Relaxed structures from a DFT study of an adatom of Li on free-standing monolayer 1T-SnS2

They can include metastable forms and reference structures, such as a clean host or a free molecule. Learned potentials proposed many of the starting structures, and made any amorphous part.

A slab (LiS72Sn36, charge -1), relaxed in HSE06:
109
Lattice="21.9573 0 0 -10.9787 19.0156 0 0 0 19" pbc="T T F"
S 1.832 1.033 7.42
S 9.149 1.041 7.423
S 16.47 1.038 7.42
S 5.491 1.057 7.425
S 12.807 1.062 7.424
S 20.129 1.056 7.427
S -0.019 4.238 7.419
S 7.315 4.236 7.423
S 10.988 4.238 7.431
S 18.314 4.241 7.428
S 3.708 4.253 7.397
S 14.591 4.259 7.413
S -1.833 7.372 7.44
S 1.832 7.395 7.425
S 5.497 7.385 7.424
S 9.154 7.397 7.438
S 12.807 7.389 7.448
S 16.463 7.399 7.449
S -3.677 10.572 7.446
S 0.01 10.571 7.429
S 3.647 10.571 7.423
S 7.336 10.565 7.432
S 10.973 10.565 7.448
S -5.491 13.714 7.447
S -1.834 13.73 7.432
S 1.829 13.715 7.42
S 5.494 13.729 7.425
S 9.155 13.676 7.415
S 12.81 13.726 7.45
S -7.341 16.91 7.44
S -3.648 16.907 7.429
S -0.016 16.91 7.42
S 3.683 16.916 7.422
S 7.305 16.912 7.421
S 11.001 16.909 7.429
S 14.653 10.572 7.456
Sn -1.829 3.188 8.847
Sn 1.884 3.2 8.834
Sn 16.415 3.2 8.845
Sn 9.15 15.784 8.846
Sn -10.962 19.006 8.849
Sn 7.304 19.006 8.846
Sn 3.67 0 8.885
Sn 14.63 0.001 8.877
Sn 5.505 3.171 8.873
Sn 9.15 3.169 8.881
Sn 12.795 3.171 8.882
Sn -3.664 6.346 8.898
Sn 0.006 6.346 8.884
Sn 7.323 6.34 8.883
Sn 10.976 6.34 8.896
Sn 3.669 6.35 8.873
Sn 14.63 6.35 8.899
Sn -5.488 9.511 8.908
Sn -1.829 9.508 8.892
Sn 1.831 9.511 8.877
Sn 5.49 9.508 8.882
Sn 9.15 9.504 8.897
Sn 12.809 9.508 8.912
Sn -7.315 12.675 8.908
Sn -3.658 12.677 8.896
Sn 0 12.677 8.878
Sn 3.658 12.675 8.874
Sn 7.314 12.663 8.883
Sn 10.986 12.663 8.9
Sn -9.144 15.837 8.899
Sn -5.488 15.846 8.893
Sn -1.829 15.845 8.878
Sn 1.831 15.846 8.871
Sn 5.486 15.838 8.877
Sn -3.656 19.014 8.877
Sn -0.002 19.014 8.873
S -0.044 2.087 10.346
S 3.685 2.11 10.328
S 7.306 2.106 10.332
S 10.992 2.103 10.334
S 14.615 2.104 10.332
S 18.347 2.084 10.35
S -1.825 5.269 10.333
S 1.84 5.304 10.327
S 5.489 5.281 10.327
S 9.146 5.295 10.341
S 12.807 5.277 10.344
S 16.463 5.301 10.345
S 0.022 8.439 10.341
S 3.647 8.442 10.333
S 7.33 8.441 10.342
S -1.823 11.637 10.343
S 1.831 11.622 10.33
S 5.488 11.636 10.335
S 9.144 11.62 10.345
S -3.642 14.786 10.343
S -0.009 14.784 10.329
S 3.677 14.781 10.33
S 7.3 14.773 10.333
S 10.993 14.775 10.347
S -9.157 17.969 10.334
S -5.488 17.983 10.342
S -1.827 17.959 10.33
S 1.831 17.978 10.33
S 5.498 17.964 10.323
S -3.671 8.439 10.357
S 10.961 8.44 10.357
S 14.652 8.44 10.363
S -5.483 11.623 10.359
S 12.806 11.637 10.364
S -7.335 14.785 10.358
S 9.148 18.015 10.351
Li 20.128 1.059 11.603

A slab (LiS72Sn36, charge +1), relaxed in rev-vdW-DF2:
109
Lattice="22.0974 0 0 -11.0487 19.1369 0 0 0 19" pbc="T T F"
S 1.839 1.085 7.33
S 5.525 1.067 7.333
S 9.211 1.064 7.343
S 12.893 1.064 7.348
S 16.574 1.082 7.344
S 20.254 1.063 7.322
S 0.017 4.246 7.339
S 18.397 4.243 7.342
S 3.71 4.274 7.316
S 7.374 4.258 7.338
S 11.044 4.256 7.341
S 14.706 4.268 7.323
S 9.207 7.445 7.348
S 12.885 7.448 7.346
S 11.049 10.624 7.349
S 9.203 13.787 7.329
S 12.886 13.817 7.346
S -7.374 17.012 7.336
S -3.681 17.008 7.345
S 7.381 16.998 7.347
S 11.028 16.998 7.337
S -1.84 7.437 7.355
S 1.844 7.448 7.358
S 16.572 7.441 7.351
S 5.529 7.452 7.351
S -3.68 10.628 7.36
S 0.003 10.63 7.373
S 3.683 10.634 7.374
S 7.361 10.626 7.357
S 14.731 10.629 7.353
S -5.524 13.818 7.351
S -1.836 13.817 7.363
S 1.846 13.819 7.374
S 5.523 13.817 7.367
S 0.006 17.008 7.357
S 3.691 17.011 7.359
Sn 7.37 -0.002 8.823
Sn 11.044 -0.002 8.834
Sn -1.841 3.203 8.781
Sn 1.899 3.223 8.78
Sn 5.543 3.194 8.815
Sn 9.207 3.191 8.827
Sn 12.872 3.194 8.825
Sn 16.518 3.221 8.791
Sn -3.687 6.391 8.833
Sn 0.006 6.392 8.835
Sn 3.697 6.393 8.83
Sn 7.37 6.381 8.833
Sn 11.044 6.381 8.832
Sn 14.718 6.392 8.828
Sn -5.525 9.573 8.84
Sn -1.841 9.573 8.849
Sn 9.207 9.563 8.839
Sn 12.889 9.568 8.838
Sn 7.361 12.739 8.841
Sn 11.054 12.74 8.829
Sn -7.362 12.755 8.834
Sn -3.682 12.759 8.843
Sn -9.199 15.937 8.823
Sn -5.52 15.945 8.827
Sn -1.841 15.946 8.84
Sn 5.516 15.937 8.844
Sn 9.207 15.883 8.793
Sn -11.036 19.129 8.776
Sn -7.353 19.135 8.813
Sn 3.67 19.135 8.834
Sn 7.355 19.129 8.786
Sn 1.843 9.573 8.859
Sn 5.526 9.568 8.851
Sn -0.001 12.759 8.859
Sn 3.679 12.755 8.862
Sn 1.838 15.945 8.851
S -0.03 2.106 10.304
S 3.671 2.132 10.292
S 7.362 2.124 10.309
S 11.05 2.126 10.317
S 14.745 2.135 10.306
S 18.452 2.106 10.312
S -1.841 5.292 10.3
S 1.843 5.295 10.304
S 5.523 5.309 10.311
S 9.207 5.312 10.316
S 12.892 5.313 10.313
S 16.574 5.299 10.306
S -3.685 8.498 10.327
S -0.003 8.495 10.335
S 3.683 8.498 10.335
S 7.369 8.501 10.327
S 11.05 8.504 10.322
S 14.733 8.502 10.323
S -5.526 11.696 10.325
S -1.846 11.693 10.337
S 1.84 11.695 10.348
S 5.529 11.696 10.34
S 9.211 11.697 10.321
S 12.89 11.699 10.322
S -7.37 14.891 10.314
S -3.688 14.888 10.323
S -0.002 14.89 10.336
S 3.688 14.892 10.34
S 7.383 14.894 10.315
S 11.039 14.894 10.304
S -9.223 18.086 10.288
S -5.531 18.077 10.307
S -1.845 18.077 10.318
S 1.845 18.08 10.326
S 5.544 18.088 10.306
S 9.211 18.115 10.311
Li 20.272 1.069 11.684

A slab (LiS72Sn36, net moment 1 μB), relaxed in rev-vdW-DF2:
109
Lattice="22.0974 0 0 -11.0487 19.1369 0 0 0 19" pbc="T T F"
S 3.716 4.271 7.34
S 14.697 4.272 7.342
S 7.37 10.63 7.349
S 9.208 13.781 7.334
S 1.839 1.064 7.363
S 5.525 1.064 7.364
S 9.208 1.053 7.366
S 12.89 1.064 7.367
S 16.574 1.064 7.365
S 20.255 1.063 7.364
S -0.002 4.249 7.366
S 18.414 4.25 7.367
S 7.364 4.255 7.355
S 11.051 4.256 7.357
S -1.842 7.422 7.369
S 1.841 7.44 7.364
S 5.526 7.436 7.352
S 9.208 7.44 7.351
S 12.888 7.438 7.357
S 16.572 7.44 7.367
S -3.69 10.634 7.369
S 0.006 10.635 7.368
S 3.673 10.636 7.36
S 11.046 10.629 7.353
S 14.74 10.635 7.365
S -5.524 13.812 7.367
S -1.842 13.821 7.371
S 1.84 13.814 7.368
S 5.524 13.821 7.36
S 12.889 13.819 7.362
S -7.381 17.02 7.365
S -3.676 17.015 7.368
S -0.007 17.015 7.37
S 3.698 17.02 7.367
S 7.367 17.012 7.361
S 11.047 17.012 7.36
Sn -1.842 3.205 8.822
Sn 1.895 3.22 8.815
Sn 5.541 3.193 8.843
Sn 9.207 3.19 8.849
Sn 12.873 3.193 8.846
Sn 16.518 3.22 8.817
Sn 3.694 6.391 8.842
Sn 7.369 6.381 8.839
Sn 11.044 6.381 8.843
Sn 14.72 6.391 8.845
Sn 5.524 9.567 8.84
Sn 9.207 9.563 8.837
Sn 12.889 9.567 8.849
Sn 7.36 12.74 8.837
Sn 11.054 12.741 8.84
Sn 3.679 12.755 8.848
Sn -9.201 15.937 8.849
Sn 5.518 15.937 8.85
Sn 9.207 15.883 8.809
Sn -11.034 19.128 8.817
Sn 7.35 19.128 8.817
Sn 3.694 -0.001 8.851
Sn 7.369 -0.002 8.853
Sn 11.045 -0.002 8.855
Sn 14.719 -0.001 8.854
Sn -3.689 6.389 8.855
Sn 0.005 6.389 8.854
Sn -5.525 9.572 8.853
Sn -1.842 9.571 8.855
Sn 1.842 9.572 8.85
Sn -7.363 12.755 8.85
Sn -3.682 12.758 8.856
Sn -0.001 12.758 8.856
Sn -5.522 15.946 8.853
Sn -1.842 15.946 8.857
Sn 1.839 15.946 8.855
S -0.038 2.102 10.35
S 3.689 2.127 10.33
S 7.356 2.123 10.338
S 11.057 2.124 10.339
S 14.725 2.128 10.333
S -1.841 5.301 10.331
S 1.847 5.32 10.33
S 5.525 5.317 10.326
S 9.206 5.327 10.331
S 12.888 5.317 10.33
S 16.568 5.32 10.333
S -3.692 8.497 10.343
S 0.01 8.497 10.342
S 3.677 8.499 10.333
S 7.373 8.501 10.325
S 11.038 8.501 10.33
S 14.738 8.499 10.339
S -5.525 11.695 10.34
S -1.842 11.701 10.343
S 1.843 11.694 10.339
S 5.527 11.702 10.331
S 9.206 11.693 10.323
S 12.887 11.704 10.336
S -7.378 14.88 10.34
S -3.678 14.88 10.343
S -0.006 14.88 10.344
S 3.695 14.879 10.34
S 7.365 14.876 10.325
S 11.049 14.877 10.326
S -9.22 18.08 10.326
S -5.528 18.085 10.341
S -1.842 18.073 10.342
S 1.844 18.085 10.344
S 5.537 18.079 10.328
S 9.207 18.113 10.345
S 18.452 2.103 10.35
Li 20.255 1.049 11.666

A slab (LiS72Sn36, charge -1), relaxed in r2SCAN+rVV10:
109
Lattice="21.931 0 0 -10.9655 18.9928 0 0 0 19" pbc="T T F"
S 1.944 1.121 7.407
S 19.987 1.121 7.411
S 10.967 16.749 7.409
S 5.49 1.068 7.495
S 9.158 1.059 7.513
S 12.776 1.059 7.515
S 16.442 1.069 7.5
S 0 4.213 7.518
S 3.672 4.218 7.492
S 7.322 4.226 7.499
S 10.968 4.207 7.506
S 14.612 4.226 7.506
S 18.26 4.219 7.5
S -1.81 7.397 7.52
S 1.809 7.397 7.516
S 5.497 7.4 7.507
S 9.129 7.392 7.502
S 12.807 7.392 7.506
S 16.436 7.4 7.516
S -0.001 10.54 7.526
S 7.306 10.533 7.508
S 10.968 10.539 7.501
S 14.628 10.533 7.514
S -3.654 10.552 7.526
S 3.654 10.553 7.52
S -5.463 13.727 7.521
S -1.837 13.723 7.528
S 1.837 13.723 7.526
S 5.465 13.728 7.517
S 9.149 13.705 7.494
S 12.786 13.704 7.496
S -7.315 16.885 7.518
S -3.654 16.861 7.52
S 0.001 16.881 7.525
S 3.656 16.863 7.52
S 7.317 16.887 7.519
Sn 0.001 -0.001 8.661
Sn 3.68 0.016 8.949
Sn 1.856 3.179 8.947
Sn 9.14 15.797 8.949
Sn 12.792 15.797 8.95
Sn 7.318 0 8.982
Sn 10.966 0 8.987
Sn 14.614 0.001 8.985
Sn 18.252 0.016 8.953
Sn 5.501 3.175 8.962
Sn 9.143 3.166 8.975
Sn 12.79 3.166 8.979
Sn 16.432 3.175 8.97
Sn 20.078 3.179 8.952
Sn -3.659 6.337 8.985
Sn 0.001 6.335 8.99
Sn 3.661 6.337 8.977
Sn 7.314 6.334 8.972
Sn 10.966 6.331 8.972
Sn 14.619 6.334 8.98
Sn -5.482 9.496 8.988
Sn -1.827 9.497 8.993
Sn 1.828 9.497 8.989
Sn 5.483 9.496 8.98
Sn 9.137 9.492 8.972
Sn 12.795 9.493 8.977
Sn 10.966 12.642 8.964
Sn -7.306 12.655 8.983
Sn -3.654 12.662 8.994
Sn 0.001 12.662 8.995
Sn 3.655 12.662 8.989
Sn 7.308 12.655 8.978
Sn -5.478 15.825 8.992
Sn -1.826 15.827 8.993
Sn 1.828 15.827 8.993
Sn 5.48 15.825 8.99
S 0.002 2.129 10.4
S 3.654 2.11 10.423
S 7.311 2.134 10.445
S 10.965 2.113 10.45
S 18.28 2.108 10.429
S -1.814 5.253 10.447
S 1.819 5.253 10.443
S 5.504 5.265 10.442
S 9.128 5.271 10.441
S 12.802 5.271 10.445
S 7.313 8.44 10.444
S 10.965 8.452 10.441
S 9.158 11.594 10.443
S 12.773 11.595 10.447
S -7.324 14.794 10.446
S 7.325 14.791 10.444
S 10.966 14.774 10.425
S -9.121 17.928 10.4
S -5.508 17.939 10.446
S 5.509 17.937 10.448
S 9.123 17.927 10.402
S 14.62 2.133 10.451
S 16.429 5.265 10.451
S 0.002 8.439 10.461
S 14.619 8.441 10.451
S -3.657 8.454 10.46
S 3.66 8.453 10.453
S -5.473 11.598 10.46
S -1.838 11.6 10.464
S 1.841 11.599 10.461
S 5.475 11.597 10.453
S -3.656 14.773 10.463
S 0.001 14.785 10.464
S 3.658 14.772 10.461
S -1.815 17.934 10.459
S 1.816 17.934 10.46
Li 0.001 0 11.593

A slab (LiS72Sn36, charge -1), relaxed in rev-vdW-DF2:
109
Lattice="22.0974 0 0 -11.0487 19.1369 0 0 0 19" pbc="T T F"
S 1.968 1.137 7.4
S 20.129 1.136 7.399
S 11.048 16.864 7.4
S 5.537 1.082 7.514
S 9.231 1.072 7.549
S 12.865 1.072 7.548
S 16.559 1.082 7.511
S 0 4.251 7.526
S 3.706 4.255 7.514
S 7.382 4.262 7.543
S 14.714 4.262 7.539
S 18.391 4.255 7.511
S -1.824 7.458 7.543
S 1.824 7.457 7.545
S 16.553 7.458 7.547
S 11.048 10.612 7.542
S 14.735 10.606 7.548
S -5.503 13.829 7.543
S 5.502 13.828 7.545
S 9.217 13.799 7.513
S 12.88 13.8 7.513
S -7.368 17.012 7.526
S -3.679 16.988 7.544
S 3.678 16.987 7.544
S 7.367 17.011 7.525
S 11.048 4.241 7.553
S 9.196 7.448 7.555
S 12.9 7.448 7.553
S 5.544 7.458 7.552
S -3.683 10.632 7.557
S 0 10.62 7.559
S 3.683 10.631 7.56
S 7.361 10.606 7.551
S -1.852 13.827 7.558
S 1.852 13.827 7.559
S 0 17.011 7.557
Sn 0 0 8.648
Sn 3.71 0.018 8.971
Sn 7.373 0.001 9.028
Sn 11.048 0 9.042
Sn 14.723 0.001 9.026
Sn 18.387 0.018 8.969
Sn 1.87 3.205 8.971
Sn 5.543 3.2 9.011
Sn 9.211 3.19 9.04
Sn 12.885 3.19 9.038
Sn 16.553 3.2 9.007
Sn 20.226 3.205 8.969
Sn -3.688 6.385 9.026
Sn 0 6.384 9.028
Sn 3.687 6.385 9.03
Sn 7.369 6.382 9.041
Sn 11.048 6.379 9.045
Sn 14.728 6.382 9.038
Sn -5.525 9.568 9.041
Sn -1.842 9.569 9.042
Sn 1.841 9.569 9.044
Sn 5.524 9.568 9.045
Sn 9.206 9.564 9.041
Sn 12.891 9.564 9.039
Sn 11.048 12.736 9.01
Sn -7.363 12.75 9.027
Sn -3.682 12.757 9.041
Sn 0 12.758 9.048
Sn 3.682 12.757 9.044
Sn 7.362 12.75 9.029
Sn -5.52 15.945 9.027
Sn -1.841 15.947 9.042
Sn 1.84 15.947 9.042
Sn 5.519 15.945 9.028
Sn 9.208 15.914 8.97
Sn 12.889 15.914 8.97
S -0.001 2.13 10.423
S -9.204 18.071 10.423
S 9.204 18.072 10.422
S 3.673 2.121 10.472
S 7.36 2.148 10.518
S 11.049 2.126 10.529
S 14.737 2.149 10.516
S 18.423 2.121 10.469
S -1.826 5.285 10.498
S 1.825 5.284 10.5
S 5.54 5.299 10.52
S 9.194 5.308 10.531
S 12.904 5.308 10.528
S 16.556 5.3 10.515
S -3.684 8.517 10.527
S -0.001 8.499 10.527
S 3.683 8.517 10.53
S 7.365 8.505 10.532
S 11.049 8.521 10.53
S 14.732 8.505 10.528
S -5.515 11.688 10.527
S -1.856 11.687 10.533
S 1.855 11.687 10.535
S 5.514 11.689 10.53
S 9.229 11.689 10.519
S 12.868 11.688 10.517
S -7.385 14.914 10.498
S -3.689 14.887 10.526
S -0.001 14.9 10.533
S 3.688 14.888 10.527
S 7.385 14.914 10.499
S 11.048 14.895 10.471
S -5.56 18.075 10.499
S -1.831 18.069 10.528
S 1.831 18.069 10.527
S 5.559 18.076 10.498
Li 0 0 11.601
